Relaxed surfaces of Mg2Cu3Pt (R-3m)

Miller indices refer to the conventional cell with roughly a = 5.0 Å, c = 12.6 Å. A slab's termination, or an adsorbate's site, needn't be the most stable one. Unless it was free, the lattice is the bulk crystal's, which may come from another functional.

A (10-11) slab (12 Cu, 8 Mg and 4 Pt atoms), relaxed in r2SCAN with the first 10 atoms held:
24
Lattice="4.8541 0 0 -2.427 4.5308 0 0 0 29.8052" pbc="T T F"
Mg 0 1.361 11.663
Pt 2.427 1.3 13.156
Cu -1.214 3.565 13.156
Cu 1.214 3.565 13.156
Mg 0 1.239 14.65
Cu 0 4.216 15.155
Mg 2.427 2.662 15.661
Cu 1.214 0.335 17.154
Cu 3.641 0.335 17.154
Pt 0 2.6 17.154
Cu 0 1.463 7.199
Mg 0 4.487 7.791
Cu -1.215 2.293 9.109
Cu 1.215 2.293 9.109
Pt 0 0.026 9.222
Mg 0 4.465 10.701
Cu 2.427 2.887 11.139
Mg 2.427 2.509 18.657
Cu 0 1.011 19.178
Mg 0 3.968 19.572
Pt 2.427 3.816 21.062
Cu 1.226 1.575 21.218
Cu 3.628 1.575 21.218
Mg 0 3.8 22.369

A (0001) slab (12 Cu, 8 Mg and 4 Pt atoms), relaxed in r2SCAN with the first 12 atoms held:
24
Lattice="4.8541 0 0 -2.427 4.2037 0 0 0 29.9204" pbc="T T F"
Mg 0 2.802 11.469
Pt 0 0 11.989
Mg 2.427 1.401 12.509
Cu 0 1.401 14.143
Cu -1.214 3.503 14.143
Cu 1.214 3.503 14.143
Mg 2.427 1.401 15.777
Pt 0 2.802 16.297
Mg 0 0 16.818
Cu 2.427 0 18.452
Cu -1.214 2.102 18.452
Cu 1.214 2.102 18.452
Mg 0 0 7.246
Pt 2.427 1.401 7.741
Mg 0 2.802 8.209
Cu 1.211 0.699 9.854
Cu 3.643 0.699 9.854
Cu 2.427 2.805 9.854
Mg 0 0 20.073
Pt 2.427 1.401 20.591
Mg 0 2.802 21.218
Cu 1.185 0.684 22.664
Cu 3.669 0.684 22.664
Cu 2.427 2.835 22.664

A (01-12) slab (24 Cu, 16 Mg and 8 Pt atoms), relaxed in r2SCAN:
48
Lattice="4.8541 0 0 0 10.2797 0 0 0 28.4156" pbc="T T F"
Cu 1.158 6.596 7.304
Cu 3.696 6.596 7.304
Mg 0 4.126 8.072
Mg 0 9.089 8.093
Cu 2.427 0.316 8.879
Cu 2.427 5.368 8.894
Pt 2.427 8.006 8.957
Pt 2.427 2.782 9.068
Mg 0 1.622 9.766
Mg 0 6.757 9.841
Cu 1.212 4.302 10.691
Cu 3.642 4.302 10.691
Cu 1.212 9.449 10.668
Cu 3.642 9.449 10.668
Mg 2.427 1.744 11.567
Mg 2.427 6.914 11.556
Cu 0 3.125 12.445
Cu 0 8.274 12.429
Pt 0 0.559 12.451
Pt 0 5.695 12.451
Mg 2.427 4.501 13.34
Mg 2.427 9.627 13.336
Cu 1.213 1.977 14.219
Cu 3.641 1.977 14.219
Cu 1.214 7.122 14.197
Cu 3.64 7.122 14.197
Mg 0 4.598 15.076
Mg 0 9.752 15.079
Cu 2.427 0.825 15.986
Pt 2.427 3.405 15.964
Cu 2.427 5.974 15.971
Pt 2.427 8.54 15.964
Mg 0 7.355 16.848
Mg 0 2.185 16.859
Cu 1.215 4.797 17.725
Cu 3.639 4.797 17.725
Cu 1.215 9.93 17.748
Cu 3.639 9.93 17.748
Mg 2.427 2.342 18.575
Mg 2.427 7.477 18.649
Pt 0 6.317 19.347
Pt 0 1.093 19.459
Cu 0 3.731 19.522
Cu 0 8.783 19.536
Mg 2.427 0.01 20.323
Mg 2.427 4.973 20.344
Cu 1.269 2.503 21.112
Cu 3.585 2.503 21.112

A (11-23) slab (30 Cu, 20 Mg and 10 Pt atoms), relaxed in r2SCAN:
60
Lattice="5.1399 0 0 -0.5557 16.178 0 0 0 24.8931" pbc="T T F"
Cu 0.887 14.298 7.353
Mg 4.071 1.9 8.086
Mg 1.203 9.9 8.066
Cu 1.398 0.269 8.231
Cu -0.329 12.404 8.155
Cu 2.594 4.499 8.274
Cu 3.673 8.162 8.285
Pt 2.193 12.422 8.36
Mg 3.513 14.963 8.372
Pt -0.078 4.423 8.472
Mg 1.199 6.856 8.537
Cu 1.479 2.539 9.18
Cu 3.714 10.513 9.158
Mg 1.086 14.272 10.057
Mg 3.907 6.161 10.165
Cu 0.292 0.72 10.319
Pt 2.865 0.689 10.3
Pt -0.004 8.703 10.315
Cu 2.552 8.721 10.319
Cu 3.76 12.724 10.295
Cu 1.484 4.669 10.4
Mg 1.202 11.307 10.612
Mg 4.06 3.238 10.686
Cu 3.726 14.978 11.312
Cu 1.418 6.868 11.451
Mg 3.925 10.513 12.146
Mg 1.643 2.432 12.223
Cu 4.272 0.974 12.447
Cu 1.424 9.063 12.447
Pt 0.001 13.118 12.383
Cu 2.572 13.125 12.392
Cu 0.275 5.002 12.501
Pt 2.847 5.009 12.51
Mg 4.062 7.613 12.747
Mg 1.205 15.694 12.67
Cu 1.43 11.258 13.442
Cu 4.262 3.148 13.581
Mg 3.928 14.888 14.207
Mg 1.646 6.82 14.281
Cu 1.364 13.458 14.493
Cu 3.111 1.228 14.574
Pt 0.538 1.26 14.593
Cu 4.228 5.402 14.598
Cu 0.296 9.405 14.574
Pt 2.852 9.424 14.578
Mg 4.08 11.966 14.728
Mg 1.761 3.855 14.836
Cu 4.273 7.613 15.735
Cu 1.369 15.587 15.713
Mg 1.649 11.27 16.357
Pt 2.926 13.703 16.421
Mg 4.475 3.164 16.521
Pt 0.655 5.704 16.533
Cu 4.315 9.964 16.608
Cu 0.254 13.627 16.619
Cu 2.006 1.68 16.662
Cu 3.177 5.723 16.738
Mg 4.473 0.049 16.807
Mg 1.645 8.226 16.827
Cu 1.961 3.828 17.54

A (01-15) slab (30 Cu, 20 Mg and 10 Pt atoms), relaxed in r2SCAN:
60
Lattice="4.8541 0 0 0 16.4501 0 0 0 25.3305" pbc="T T F"
Cu 2.427 3.425 7.312
Mg 0 7.278 8.024
Mg 2.427 15.471 8.021
Cu 1.255 1.598 8.3
Cu 3.599 1.598 8.3
Cu 1.159 9.882 8.35
Cu 3.695 9.882 8.35
Mg 0 4.238 8.43
Pt 2.427 5.647 8.362
Pt 0 13.818 8.403
Mg 2.427 12.479 8.534
Cu 2.427 8.052 9.293
Cu 0 16.235 9.301
Mg 2.427 3.604 10.156
Mg 0 11.824 10.21
Pt 0 2.117 10.457
Cu 1.212 6.302 10.476
Cu 3.642 6.302 10.476
Pt 2.427 10.385 10.472
Cu 1.219 14.484 10.488
Cu 3.635 14.484 10.488
Mg 2.427 0.658 10.738
Mg 0 8.891 10.758
Cu 0 4.458 11.529
Cu 2.427 12.679 11.602
Mg 0 0.02 12.357
Mg 2.427 8.249 12.382
Cu 1.214 2.669 12.647
Cu 3.64 2.669 12.647
Pt 0 6.771 12.665
Cu 1.214 10.874 12.683
Cu 3.64 10.874 12.683
Pt 2.427 14.996 12.665
Mg 2.427 5.293 12.949
Mg 0 13.523 12.973
Cu 2.427 0.863 13.729
Cu 0 9.084 13.802
Mg 0 4.652 14.572
Mg 2.427 12.884 14.592
Cu 1.219 15.508 14.842
Cu 3.635 15.508 14.842
Pt 2.427 3.157 14.858
Cu 1.212 7.24 14.854
Cu 3.642 7.24 14.854
Pt 0 11.425 14.874
Mg 0 1.718 15.12
Mg 2.427 9.939 15.175
Cu 2.427 5.49 16.038
Cu 0 13.757 16.029
Mg 2.427 1.064 16.797
Mg 0 9.304 16.9
Pt 0 16.174 16.928
Cu 1.159 3.66 16.981
Cu 3.695 3.66 16.981
Pt 2.427 7.896 16.969
Cu 1.255 11.944 17.03
Cu 3.599 11.944 17.03
Mg 0 6.264 17.306
Mg 2.427 14.521 17.309
Cu 2.427 10.117 18.019

A (10-14) slab (15 Cu, 10 Mg and 5 Pt atoms), relaxed in r2SCAN with the first 12 atoms held:
30
Lattice="4.8541 0 0 0 7.0697 0 0 0 25.8635" pbc="T T F"
Cu 1.214 1.868 11.003
Cu 3.641 1.868 11.003
Mg 0 4.531 10.988
Mg 2.427 6.276 11.018
Pt 0 0 12.284
Cu 2.427 3.535 12.284
Mg 2.427 0.794 13.55
Mg 0 2.539 13.58
Cu 1.214 5.201 13.565
Cu 3.641 5.201 13.565
Pt 2.427 3.333 14.846
Cu 0 6.868 14.846
Cu 2.427 3.658 7.271
Pt 0 0.564 7.399
Mg 2.427 1.108 8.374
Cu 1.214 5.575 8.387
Cu 3.641 5.575 8.387
Mg 0 2.968 8.456
Pt 2.427 3.744 9.713
Cu 0 0.121 9.776
Cu 1.214 1.487 16.104
Cu 3.64 1.487 16.104
Mg 0 4.163 16.066
Mg 2.427 5.879 16.075
Cu 2.427 3.085 17.481
Pt 0 6.767 17.462
Mg 2.427 0.35 18.519
Mg 0 2.298 18.506
Cu 1.22 4.841 18.52
Cu 3.634 4.841 18.52

A (20-25) slab (42 Cu, 28 Mg and 14 Pt atoms), relaxed in r2SCAN:
84
Lattice="9.7081 0 0 -2.427 11.1061 0 0 0 25.736" pbc="T T F"
Pt 0.003 0.076 7.433
Mg 2.422 6.31 7.61
Mg 7.288 6.315 7.612
Cu 2.415 3.321 8.01
Cu 7.296 3.303 8.011
Cu -1.207 8.959 8.002
Cu 6.064 8.961 7.997
Cu 1.233 8.939 8.111
Cu 3.623 8.942 8.106
Mg 2.41 0.374 8.588
Mg 7.3 0.37 8.585
Pt -0.022 6.929 8.875
Pt 4.879 6.927 8.854
Mg 0.002 2.208 8.999
Mg 4.854 2.192 9.086
Cu 3.645 4.766 9.527
Cu 6.067 4.753 9.53
Cu 2.427 10.447 9.49
Cu 1.211 4.776 9.551
Cu 8.496 4.763 9.554
Cu 7.282 10.242 9.666
Mg 2.425 7.372 10.282
Mg 7.284 7.364 10.291
Pt 2.421 2.627 10.396
Pt 7.288 2.617 10.397
Mg 0.013 9.061 10.677
Mg 4.841 9.058 10.671
Cu 3.641 0.537 11.224
Cu 6.067 0.531 11.227
Cu 4.86 6.034 11.232
Cu 1.212 0.526 11.267
Cu 8.498 0.521 11.27
Cu -0.005 6.029 11.263
Mg 0.002 3.116 11.837
Mg 4.852 3.13 11.85
Pt 2.423 9.552 12.03
Pt 7.287 9.53 12.075
Mg 2.421 4.809 12.234
Mg 7.287 4.803 12.237
Cu 3.64 7.43 12.841
Cu 2.427 1.864 12.868
Cu 7.281 1.864 12.868
Cu -1.213 7.404 12.895
Cu 1.214 7.417 12.868
Cu 6.068 7.417 12.868
Mg 0.006 10.026 13.502
Mg 4.848 10.032 13.499
Pt 0.004 5.282 13.706
Pt 4.848 5.304 13.661
Mg 0.002 0.598 13.886
Mg 4.852 0.613 13.899
Cu 1.213 3.191 14.512
Cu 3.642 3.203 14.469
Cu 6.064 3.208 14.466
Cu 8.495 3.198 14.509
Cu 2.432 8.806 14.473
Cu 7.275 8.801 14.504
Mg 2.414 5.774 15.059
Mg 7.294 5.777 15.065
Pt 2.433 1.102 15.34
Pt 7.274 1.112 15.339
Mg 4.851 7.47 15.445
Mg 0.002 7.463 15.454
Cu 4.853 4.593 16.07
Cu 0 4.388 16.246
Cu -1.218 10.068 16.209
Cu 1.216 10.059 16.185
Cu 3.64 10.072 16.182
Cu 6.068 10.082 16.206
Mg 0 1.536 16.65
Mg 4.852 1.521 16.737
Pt 2.449 7.906 16.861
Pt 7.257 7.908 16.882
Mg 2.444 3.355 17.148
Mg 7.262 3.358 17.151
Cu -1.196 5.893 17.63
Cu 1.194 5.896 17.625
Cu 2.439 0.407 17.726
Cu 7.267 0.426 17.725
Cu 3.634 5.876 17.734
Cu 6.071 5.873 17.739
Mg 0.005 8.525 18.126
Mg 4.847 8.52 18.124
Pt 4.851 3.653 18.303

A (11-26) slab (21 Cu, 14 Mg and 7 Pt atoms), relaxed in r2SCAN with the first 15 atoms held:
42
Lattice="7.0697 0 0 -3.3328 7.7187 0 0 0 25.1816" pbc="T T F"
Pt 0.808 3.401 10.771
Cu 2.676 7.261 10.771
Mg 0.014 6.111 11.16
Cu 4.343 1.112 11.577
Cu 2.676 4.971 11.577
Mg 5.339 3.832 11.993
Cu 2.676 2.682 12.383
Pt -2.525 6.541 12.383
Mg 0.014 1.532 12.772
Cu 2.676 0.393 13.188
Cu 1.01 4.252 13.188
Mg 2.006 6.971 13.605
Pt 4.545 1.962 13.994
Cu -0.656 5.822 13.994
Mg 3.751 4.672 14.383
Mg 5.002 2.25 7.399
Cu 2.338 1.076 7.696
Pt 4.006 4.776 7.788
Mg 3.451 7.534 8.014
Cu -1.075 6.451 8.344
Cu 0.599 2.463 8.365
Mg 1.511 5.268 8.677
Pt 4.188 0.217 9.109
Cu -1.012 4.14 9.135
Mg 3.291 2.984 9.618
Cu 5.994 1.844 9.973
Cu 4.402 5.715 10.016
Mg 1.606 0.682 10.389
Cu -0.651 3.522 14.797
Cu -2.395 7.339 14.756
Mg 2.047 2.381 15.153
Cu 6.385 1.231 15.617
Pt 1.193 5.124 15.601
Mg 3.827 0.139 16.064
Cu 4.756 2.903 16.443
Cu 3.088 6.676 16.48
Mg -1.452 5.554 16.83
Pt 1.342 0.567 17.011
Cu 3.03 4.35 17.181
Mg 0.353 3.076 17.461
Cu 3.038 2.094 17.895
Cu 1.157 5.87 17.91
